Relaxed structures: Fm-3m ThSe(100) on Pm-3m Fe4N(100)

4 cells of ThSe(100) on 5 of Fe4N(100), with [01-1] along [012]; the film is strained by +1.1% and +1.1% in the plane and −0.2% along its normal. The learned potential PET-MAD placed the film on the substrate, for up to three pairs of terminations. DFT then relaxed up to 6 Å on each side of the interface, with the rest of the substrate held and the rest of the film rigid, and the same atoms of each slab alone.

The interface (80 Fe, 20 N, 16 Se and 16 Th atoms), relaxed in r2SCAN+rVV10:
132
Lattice="3.7894 7.5788 0 -7.5788 3.7894 0 0 0 38.4" pbc="T T F"
Fe -3.789 1.895 6.823
N -1.895 1.895 6.823
Fe 0 1.895 6.823
Fe -5.684 3.789 6.823
Fe -1.895 3.789 6.823
Fe 1.895 3.789 6.823
N -5.684 5.684 6.823
Fe -3.789 5.684 6.823
N -1.895 5.684 6.823
Fe 0 5.684 6.823
N 1.895 5.684 6.823
Fe -1.895 7.579 6.823
Fe 1.895 7.579 6.823
Fe -3.789 9.473 6.823
N -1.895 9.473 6.823
Fe 0 0 8.718
Fe -1.895 1.895 8.718
Fe -3.789 3.789 8.718
Fe 0 3.789 8.718
Fe -5.684 5.684 8.718
Fe -1.895 5.684 8.718
Fe 1.895 5.684 8.718
Fe -3.789 7.579 8.718
Fe 0 7.579 8.718
Fe -1.895 9.473 8.718
Fe -3.789 1.895 10.613
N -1.895 1.895 10.613
Fe 0 1.895 10.613
Fe -5.684 3.789 10.613
Fe -1.895 3.789 10.613
Fe 1.895 3.789 10.613
N -5.684 5.684 10.613
Fe -3.789 5.684 10.613
N -1.895 5.684 10.613
Fe 0 5.684 10.613
N 1.895 5.684 10.613
Fe -1.895 7.579 10.613
Fe 1.895 7.579 10.613
Fe -3.789 9.473 10.613
N -1.895 9.473 10.613
Fe 0 0 12.507
Fe -1.895 1.895 12.507
Fe -3.789 3.789 12.507
Fe 0 3.789 12.507
Fe -5.684 5.684 12.507
Fe -1.895 5.684 12.507
Fe 1.895 5.684 12.507
Fe -3.789 7.579 12.507
Fe 0 7.579 12.507
Fe -1.895 9.473 12.507
Fe -3.789 1.895 14.402
N -1.895 1.895 14.402
Fe 0 1.895 14.402
Fe -5.684 3.789 14.402
Fe -1.895 3.789 14.402
Fe 1.895 3.789 14.402
N -5.684 5.684 14.402
Fe -3.789 5.684 14.402
N -1.895 5.684 14.402
Fe 0 5.684 14.402
N 1.895 5.684 14.402
Fe -1.895 7.579 14.402
Fe 1.895 7.579 14.402
Fe -3.789 9.473 14.402
N -1.895 9.473 14.402
Fe -1.893 1.902 16.242
Fe -3.785 3.799 16.277
Fe -0.007 3.778 16.293
Fe -5.682 5.643 16.305
Fe -1.854 5.695 16.305
Fe 1.849 5.667 16.305
Fe -3.793 7.585 16.299
Fe -0.006 7.583 16.278
Fe 3.774 7.584 16.285
Fe -1.915 9.522 16.305
Fe -3.823 1.932 18.114
N -1.915 1.89 18.061
Fe 1.843 3.786 18.142
Fe -3.803 5.651 18.116
Fe -1.865 7.577 18.116
Fe 1.837 7.561 18.119
Fe -3.803 9.522 18.144
Fe -0.013 1.856 18.162
Fe -1.884 3.795 18.154
N -5.696 5.673 18.211
N -1.897 5.687 18.21
N 1.873 5.675 18.214
N -1.916 9.483 18.213
Fe -5.691 3.791 18.329
Fe -0.011 5.672 18.331
Fe -3.806 7.582 19.697
Fe -2.02 1.85 19.894
Fe -0.119 0.147 19.968
Fe -3.721 3.705 19.989
Fe -0.161 3.654 19.963
Fe 0.075 7.603 19.988
Fe 2.126 5.635 20.117
Fe -2.165 5.753 20.105
Fe -5.615 5.912 20.115
Fe -1.928 9.2 20.106
Se 0.837 2.782 22.21
Se -2.847 4.787 22.233
Se 2.856 6.681 22.218
Se -1.056 8.445 22.241
Th -2.04 1.898 22.416
Th -5.663 3.769 22.393
Th 0.021 5.652 22.398
Th -3.923 7.579 22.414
Th 0.968 2.913 25.194
Th -2.915 4.709 25.206
Th 2.769 6.606 25.201
Th -0.924 8.6 25.205
Se -1.852 1.907 25.511
Se -5.773 3.823 25.467
Se -0.087 5.716 25.469
Se -3.749 7.592 25.486
Se 0.921 2.838 28.152
Se -2.868 4.732 28.152
Se 2.816 6.627 28.152
Se -0.973 8.522 28.152
Th -1.921 1.89 28.481
Th -5.71 3.785 28.481
Th -0.026 5.68 28.481
Th -3.816 7.574 28.481
Th 0.939 2.769 30.984
Th -2.85 4.664 30.984
Th 2.834 6.559 30.984
Th -0.956 8.454 30.984
Se -1.903 1.822 31.559
Se -5.692 3.717 31.559
Se -0.008 5.612 31.559
Se -3.798 7.506 31.559

The strained slab of Fm-3m ThSe(100) alone (16 Se and 16 Th atoms), relaxed in r2SCAN+rVV10:
32
Lattice="3.7894 7.5788 0 -7.5788 3.7894 0 0 0 23.04" pbc="T T F"
Se 0.76 2.947 6.798
Se -3.029 4.842 6.798
Se 2.655 6.737 6.798
Se -1.135 8.632 6.798
Th -2.082 2 7.388
Th -5.871 3.895 7.388
Th -0.187 5.79 7.388
Th -3.977 7.684 7.388
Th 0.761 2.961 9.923
Th -3.029 4.855 9.923
Th 2.655 6.75 9.923
Th -1.134 8.645 9.923
Se -2.082 2.015 10.29
Se -5.871 3.91 10.29
Se -0.187 5.805 10.29
Se -3.976 7.699 10.29
Se 0.772 2.936 12.905
Se -3.018 4.831 12.905
Se 2.666 6.726 12.905
Se -1.123 8.62 12.905
Th -2.071 1.989 13.234
Th -5.86 3.884 13.234
Th -0.176 5.778 13.234
Th -3.965 7.673 13.234
Th 0.789 2.868 15.738
Th -3 4.763 15.738
Th 2.684 6.657 15.738
Th -1.105 8.552 15.738
Se -2.053 1.921 16.313
Se -5.842 3.815 16.313
Se -0.158 5.71 16.313
Se -3.947 7.605 16.313

The interface (80 Fe, 20 N, 16 Se and 16 Th atoms), relaxed in r2SCAN+rVV10:
132
Lattice="3.7894 7.5788 0 -7.5788 3.7894 0 0 0 38.4" pbc="T T F"
Fe 0 0 6.686
Fe -1.895 1.895 6.686
Fe -3.789 3.789 6.686
Fe 0 3.789 6.686
Fe -5.684 5.684 6.686
Fe -1.895 5.684 6.686
Fe 1.895 5.684 6.686
Fe -3.789 7.579 6.686
Fe 0 7.579 6.686
Fe -1.895 9.473 6.686
Fe -3.789 1.895 8.581
N -1.895 1.895 8.581
Fe 0 1.895 8.581
Fe -5.684 3.789 8.581
Fe -1.895 3.789 8.581
Fe 1.895 3.789 8.581
N -5.684 5.684 8.581
Fe -3.789 5.684 8.581
N -1.895 5.684 8.581
Fe 0 5.684 8.581
N 1.895 5.684 8.581
Fe -1.895 7.579 8.581
Fe 1.895 7.579 8.581
Fe -3.789 9.473 8.581
N -1.895 9.473 8.581
Fe 0 0 10.476
Fe -1.895 1.895 10.476
Fe -3.789 3.789 10.476
Fe 0 3.789 10.476
Fe -5.684 5.684 10.476
Fe -1.895 5.684 10.476
Fe 1.895 5.684 10.476
Fe -3.789 7.579 10.476
Fe 0 7.579 10.476
Fe -1.895 9.473 10.476
Fe -3.789 1.895 12.37
N -1.895 1.895 12.37
Fe 0 1.895 12.37
Fe -5.684 3.789 12.37
Fe -1.895 3.789 12.37
Fe 1.895 3.789 12.37
N -5.684 5.684 12.37
Fe -3.789 5.684 12.37
N -1.895 5.684 12.37
Fe 0 5.684 12.37
N 1.895 5.684 12.37
Fe -1.895 7.579 12.37
Fe 1.895 7.579 12.37
Fe -3.789 9.473 12.37
N -1.895 9.473 12.37
Fe 0 0 14.265
Fe -1.895 1.895 14.265
Fe -3.789 3.789 14.265
Fe 0 3.789 14.265
Fe -5.684 5.684 14.265
Fe -1.895 5.684 14.265
Fe 1.895 5.684 14.265
Fe -3.789 7.579 14.265
Fe 0 7.579 14.265
Fe -1.895 9.473 14.265
N -1.878 1.856 16.117
Fe 0.025 1.854 16.076
Fe -5.665 3.749 16.129
Fe -1.899 3.76 16.119
N 1.907 5.647 16.137
Fe -0.001 5.673 16.113
Fe 1.928 7.533 16.095
Fe -3.764 9.442 16.121
N -5.669 5.649 16.16
Fe -3.788 5.663 16.185
N -1.896 5.656 16.158
Fe -5.677 7.549 16.159
Fe -1.899 7.552 16.186
N -1.874 9.439 16.17
Fe 0.014 9.414 16.206
Fe -1.645 1.729 17.948
Fe -3.762 3.737 17.909
Fe -0.025 3.802 17.861
Fe 0.022 7.433 17.941
Fe -3.744 7.54 17.943
Fe 1.931 5.734 18.02
Fe -3.733 11.196 17.994
Fe -5.852 5.557 18.055
Fe -1.861 5.588 18.076
Fe -1.893 9.437 18.103
Fe 1.831 3.786 19.438
Fe 0.156 9.382 19.401
Fe -3.878 5.605 19.512
Fe -1.726 3.63 19.665
Fe -1.724 7.364 19.823
Fe -3.632 9.279 19.837
N -1.813 1.726 19.862
Fe 1.788 7.416 19.893
Fe 0.028 1.303 19.955
Fe -5.538 3.674 19.989
Fe 0.032 5.55 19.961
N 2.015 5.557 19.989
N -2.003 5.498 20.112
N -5.729 5.72 20.065
N -1.658 9.276 20.131
Th 1.192 2.945 22.174
Th -0.731 8.76 22.3
Th -2.369 5.297 22.452
Se -3.676 7.996 22.481
Se -5.088 4.064 22.605
Se 0.527 5.953 22.608
Th 3.285 7.162 22.562
Se -1.746 2.369 22.675
Th -3.362 7.965 25.407
Th -1.472 2.267 25.504
Se 1.327 3.304 25.522
Th -5.526 4.168 25.466
Th 0.163 6.094 25.474
Se -2.632 5.056 25.606
Se 3.044 6.941 25.642
Se -0.563 8.986 25.573
Se -1.589 2.242 28.366
Se -5.378 4.136 28.366
Se 0.306 6.031 28.366
Se -3.484 7.926 28.366
Th 1.253 3.189 28.695
Th -2.537 5.084 28.695
Th 3.148 6.978 28.695
Th -0.642 8.873 28.695
Th -1.571 2.173 31.199
Th -5.361 4.068 31.199
Th 0.323 5.963 31.199
Th -3.466 7.857 31.199
Se 1.271 3.121 31.774
Se -2.519 5.016 31.774
Se 3.166 6.91 31.774
Se -0.624 8.805 31.774
